Relaxed structures from a DFT study of gaseous MoCl(PMe3)2; name: chlorobis(trimethylphosphine)molybdenum

They can include metastable forms and fragments. An ion may have rearranged or come apart. Learned potentials proposed many of the starting structures.

The neutral form of MoCl(PMe3)2 (6 C, 1 Cl, 18 H, 1 Mo and 2 P atoms, quartet), relaxed in ωB97X-D3(BJ):
28
pbc="F F F"
Mo -1.772 -0.878 0.269
Cl -3.831 -1.927 0.662
C 0.209 -0.29 -2.593
P -0.842 0.564 -1.363
C 0.168 2.042 -0.964
C -2.084 1.344 -2.462
H 0.535 0.401 -3.385
H -0.368 -1.11 -3.046
H 1.092 -0.723 -2.102
H -0.404 2.696 -0.289
H 1.095 1.748 -0.453
H 0.426 2.608 -1.872
H -2.743 1.986 -1.859
H -2.705 0.553 -2.909
H -1.624 1.947 -3.261
C 0.495 0.64 2.49
P 0.28 -0.842 1.441
C 0.435 -2.174 2.69
C 1.926 -0.986 0.645
H 0.544 1.542 1.867
H -0.374 0.731 3.159
H 1.41 0.567 3.098
H 0.422 -3.148 2.178
H 1.359 -2.09 3.286
H -0.439 -2.134 3.356
H 2.731 -1.027 1.395
H 1.955 -1.908 0.045
H 2.106 -0.134 -0.024

The cation of MoCl(PMe3)2 (6 C, 1 Cl, 18 H, 1 Mo and 2 P atoms, charge +1, quintet), relaxed in ωB97X-D3(BJ):
28
pbc="F F F"
Mo -1.362 -1.33 -0.12
Cl -3.098 -2.325 -1.245
C -0.344 2.131 -0.7
P -0.842 0.598 -1.527
C -2.28 1.047 -2.528
C 0.478 0.236 -2.712
H -0.207 2.932 -1.442
H 0.601 1.987 -0.16
H -1.121 2.438 0.015
H -2.591 0.177 -3.123
H -3.115 1.327 -1.87
H -2.037 1.889 -3.194
H 0.193 -0.637 -3.318
H 1.413 0.006 -2.183
H 0.641 1.097 -3.378
C 0.688 -2.418 2.615
P 0.479 -0.952 1.562
C 2.14 -0.665 0.883
C 0.225 0.404 2.742
H -0.25 -2.633 3.148
H 0.947 -3.29 1.997
H 1.487 -2.255 3.354
H 2.164 0.275 0.315
H 2.882 -0.605 1.694
H 2.413 -1.49 0.209
H 1.054 0.449 3.464
H 0.158 1.364 2.213
H -0.716 0.244 3.289

The anion of MoCl(PMe3)2 (6 C, 1 Cl, 18 H, 1 Mo and 2 P atoms, charge -1, triplet), relaxed in ωB97X-D3(BJ):
28
pbc="F F F"
Mo -0.986 -1.578 0.813
Cl -2.635 -3.219 1.41
C 2.212 0.211 0.134
P 0.926 -0.362 1.342
C 2.119 -1.097 2.565
C 0.631 1.235 2.224
H 3.053 0.72 0.633
H 2.593 -0.664 -0.415
H 1.76 0.897 -0.596
H 1.558 -1.366 3.473
H 2.53 -2.026 2.138
H 2.951 -0.421 2.831
H 0.052 1.026 3.135
H 1.576 1.736 2.499
H 0.033 1.9 1.588
C -2.856 -0.457 -1.825
P -1.202 -0.278 -0.99
C -1.171 1.591 -1.002
C -0.175 -0.504 -2.54
H -2.942 0.126 -2.759
H -3.018 -1.524 -2.041
H -3.638 -0.138 -1.119
H -1.877 1.951 -0.237
H -1.449 2.014 -1.982
H -0.168 1.957 -0.736
H 0.888 -0.348 -2.31
H -0.469 0.168 -3.366
H -0.295 -1.55 -2.865
